Relaxed surfaces of Pt12Ge5 (I4/m)

Miller indices refer to the conventional cell with roughly a = 9.8 Å, c = 5.7 Å. A slab's termination, or an adsorbate's site, needn't be the most stable one. Unless it was free, the lattice is the bulk crystal's, which may come from another functional.

A (101) slab (15 Ge and 36 Pt atoms), relaxed in r2SCAN with the first 17 atoms held:
51
Lattice="7.4121 0 0 1.0746 7.3338 0 0 0 28.0383" pbc="T T F"
Ge 1.336 0.192 11.988
Pt 1.356 5.318 12.321
Pt 6.138 0.471 12.583
Pt 0.858 2.513 12.66
Ge 6.337 5.477 12.937
Pt 3.33 1.107 13.214
Pt 5.462 3.148 13.292
Pt 3.907 5.635 13.553
Ge 2.852 3.427 13.887
Pt 1.578 7.041 14.702
Pt 7.698 4.393 14.751
Ge 6.722 1.897 15.01
Pt 6.142 6.88 15.012
Pt 4.384 2.216 15.74
Ge 3.804 7.198 15.743
Pt 2.828 4.703 16.002
Pt 1.536 2.055 16.051
Ge 3.663 2.208 7.38
Pt 2.546 0.119 7.758
Ge 0.097 0.22 7.922
Pt 3.12 4.497 7.919
Pt 1.089 2.582 7.996
Pt 5.815 3.222 8.082
Pt 7.727 5.245 8.329
Ge 5.228 5.58 8.538
Pt 5.158 0.525 8.702
Pt 2.398 6.295 9.889
Ge 1.527 3.856 10.084
Pt 7.294 1.388 10.19
Pt 2.723 1.54 10.325
Pt 6.578 4.039 10.832
Ge 5.025 1.934 10.912
Pt 5.089 6.414 10.937
Pt 3.712 4.054 11.193
Ge 7.44 5.74 16.887
Pt 6.525 3.438 17.156
Pt 5.004 5.972 17.546
Pt 2.083 6.88 17.581
Pt 5.828 0.705 17.803
Ge 4.033 3.646 17.857
Pt 3.188 1.344 18.292
Pt 1.492 4.228 18.444
Ge 0.617 1.831 18.458
Pt 5.152 2.695 19.807
Pt 3.701 5.025 19.942
Pt 6.446 5.01 20.094
Ge 5.069 7.149 20.132
Pt 1.602 0.284 20.347
Pt 6.298 0.343 20.545
Pt 7.689 2.655 20.634
Ge 1.359 5.522 20.624

A (110) slab (10 Ge and 24 Pt atoms), relaxed in r2SCAN with the first 12 atoms held:
34
Lattice="5.6445 0 0 2.8223 6.8538 0 0 0 26.8108" pbc="T T F"
Ge 2.822 2.607 11.556
Pt 1.406 0.367 12.028
Pt 4.239 0.367 12.028
Pt 5.645 2.869 12.069
Ge 5.645 5.276 12.586
Pt 2.822 4.764 12.847
Pt 2.822 2.09 13.964
Ge 5.645 1.578 14.225
Pt 5.645 3.985 14.742
Pt 4.239 6.486 14.783
Pt 7.05 6.486 14.783
Ge 2.822 4.246 15.255
Ge 2.822 1.671 7.441
Pt 5.645 2.34 7.358
Pt 4.193 6.585 7.89
Pt 7.096 6.585 7.89
Pt 2.822 4.003 8.008
Ge 5.645 4.598 8.147
Pt 1.405 2.023 9.66
Pt 4.24 2.023 9.66
Ge 2.822 6.782 9.976
Pt 4.254 4.764 10.334
Pt 7.035 4.764 10.334
Pt 1.391 2.089 16.476
Pt 4.254 2.089 16.476
Ge 2.822 0.072 16.835
Pt 4.24 4.831 17.15
Pt 7.049 4.831 17.15
Ge 5.645 2.255 18.663
Pt 2.822 2.851 18.802
Pt 1.451 0.269 18.921
Pt 4.193 0.269 18.921
Ge 2.822 5.183 19.37
Pt 5.645 4.514 19.453

A (100) slab (30 Ge and 72 Pt atoms), relaxed in r2SCAN with the first 40 atoms held:
102
Lattice="9.6927 0 0 0 11.289 0 0 0 28.759" pbc="T T F"
Pt 8.353 2.822 11.406
Pt 8.353 8.467 11.406
Ge 4.846 2.822 11.956
Ge 4.846 8.467 11.956
Pt 1.34 2.822 12.507
Pt 1.34 8.467 12.507
Ge 1.887 0 12.685
Ge 1.887 5.645 12.685
Pt 6.556 1.417 13.146
Pt 6.556 4.228 13.146
Pt 6.556 7.061 13.146
Pt 6.556 9.872 13.146
Pt 9.142 0 13.296
Pt 9.142 5.645 13.296
Pt 3.657 1.417 13.666
Pt 3.657 4.228 13.666
Pt 3.657 7.061 13.666
Pt 3.657 9.872 13.666
Ge 8.964 2.822 13.843
Ge 8.964 8.467 13.843
Ge 5.575 0 14.916
Ge 5.575 5.645 14.916
Pt 1.189 1.406 15.094
Pt 1.189 4.239 15.094
Pt 1.189 7.05 15.094
Pt 1.189 9.883 15.094
Pt 5.397 2.822 15.463
Pt 5.397 8.467 15.463
Pt 7.984 1.406 15.613
Pt 7.984 4.239 15.613
Pt 7.984 7.05 15.613
Pt 7.984 9.883 15.613
Ge 2.959 2.822 16.074
Ge 2.959 8.467 16.074
Pt 3.506 0 16.252
Pt 3.506 5.645 16.252
Ge 0 0 16.803
Ge 0 5.645 16.803
Pt 6.186 0 17.353
Pt 6.186 5.645 17.353
Ge 0.316 10.526 7.474
Pt 6.148 0.313 7.906
Ge 6.707 2.689 7.942
Pt 6.098 5.251 7.907
Ge 6.615 7.703 7.89
Ge 3.653 5.003 8.238
Pt 1.834 0.911 8.306
Pt 4.22 7.394 8.29
Pt 4.255 2.57 8.41
Pt 1.548 3.658 8.439
Pt 2.235 9.277 8.355
Pt 7.985 9.618 8.354
Pt 1.613 6.478 8.565
Pt 8.572 3.993 8.657
Ge 3.965 11.086 8.786
Pt 8.638 1.024 8.906
Pt 8.6 6.707 9.071
Ge 0.74 8.194 10.026
Pt 5.857 9.738 10.043
Ge 0.756 2.158 10.179
Pt 6.112 4.112 10.297
Pt 5.982 6.944 10.336
Pt 6.104 1.304 10.398
Pt 3.28 4.25 10.658
Pt 0.512 4.942 10.715
Pt 0.441 10.653 10.667
Pt 3.182 1.361 10.786
Pt 3.134 6.993 10.866
Pt 3.162 9.879 10.857
Ge 7.829 5.599 11.249
Ge 7.741 11.012 11.198
Ge 6.71 2.868 17.51
Ge 6.798 8.744 17.561
Pt 1.712 1.473 17.893
Pt 1.684 9.877 17.902
Pt 4.335 3.525 18.044
Pt 1.665 7.106 17.973
Pt 1.567 4.217 18.101
Pt 4.405 9.103 18.092
Pt 8.557 1.523 18.423
Pt 8.435 7.163 18.361
Pt 8.427 4.355 18.462
Ge 4.091 6.309 18.58
Ge 4.106 0.273 18.733
Pt 8.682 10.017 18.716
Pt 5.939 1.76 19.688
Pt 5.901 7.442 19.853
Ge 0.881 8.67 19.973
Pt 5.967 4.474 20.102
Pt 3.234 1.988 20.194
Pt 3.299 4.809 20.32
Pt 0.591 5.897 20.349
Pt 6.554 10.137 20.405
Pt 2.611 10.479 20.404
Pt 0.626 1.072 20.469
Ge 1.194 3.464 20.521
Pt 3.012 7.556 20.453
Ge 7.832 5.778 20.817
Ge 7.924 0.763 20.869
Pt 8.441 3.216 20.852
Pt 8.391 8.153 20.853
Ge 4.53 9.23 21.285

A (112) slab (20 Ge and 48 Pt atoms), relaxed in r2SCAN with the first 29 atoms held:
68
Lattice="7.4121 0 0 0 13.7075 0 0 0 24.1393" pbc="T T F"
Ge 2.411 8.431 10.193
Pt 2.652 2.09 10.293
Pt 6.533 4.804 10.37
Pt 6.537 11.658 10.36
Pt 7.217 2.05 10.64
Pt 3.685 4.764 10.718
Pt 7.212 8.903 10.65
Ge 3.926 12.13 10.817
Pt 4.405 9.722 11.014
Ge 4.879 2.607 11.209
Pt 1.356 6.486 11.291
Pt 1.36 13.34 11.281
Ge 6.337 6.854 11.81
Pt 3.903 0.367 12.339
Pt 3.907 7.221 12.329
Ge 0.384 11.1 12.411
Pt 0.858 3.985 12.606
Ge 1.336 1.578 12.803
Pt 1.578 8.944 12.902
Pt 5.462 4.804 12.97
Pt 5.458 11.658 12.98
Pt 6.142 8.903 13.25
Pt 6.138 2.05 13.26
Pt 2.61 11.617 13.327
Ge 2.852 5.276 13.427
Pt 3.33 2.869 13.624
Ge 3.804 9.461 13.819
Pt 0.285 6.486 13.89
Pt 0.281 13.34 13.9
Pt 6.123 0.37 7.289
Ge 2.688 11.05 7.333
Ge 3.884 1.508 7.714
Pt 0.781 4.595 7.848
Pt 4.971 11.725 7.759
Pt 0.359 11.763 7.774
Pt 1.234 1.966 7.907
Pt 3.366 3.917 7.879
Ge 5.331 5.329 8.01
Pt 1.278 9.081 7.95
Pt 6.063 2.973 8.056
Pt 7.145 6.965 8.159
Pt 4.031 9.088 8.17
Ge 6.352 9.723 8.33
Pt 2.472 6.676 8.415
Pt 2.685 13.216 8.689
Ge 0.196 0.07 9.162
Pt 4.961 7.085 9.739
Pt 5.042 0.439 9.814
Ge 1.444 4.199 10.074
Pt 1.887 10.854 10.167
Ge 5.146 13.625 14.445
Pt 2.717 0.34 15.015
Pt 2.7 7.106 15.154
Ge 6.421 3.872 15.257
Pt 1.316 4.54 15.494
Ge 0.245 8.292 15.633
Pt 4.354 11.53 15.605
Pt 4.146 4.682 15.676
Pt 2.144 9.845 15.719
Pt 6.825 10.587 15.7
Pt 0.387 1.864 15.856
Pt 4.991 1.891 15.883
Pt 4.866 8.738 15.889
Ge 1.433 12.161 15.95
Ge 2.68 2.607 16.242
Pt 6.4 6.314 16.208
Pt 6.58 13.222 16.365
Ge 4.17 6.707 17.07
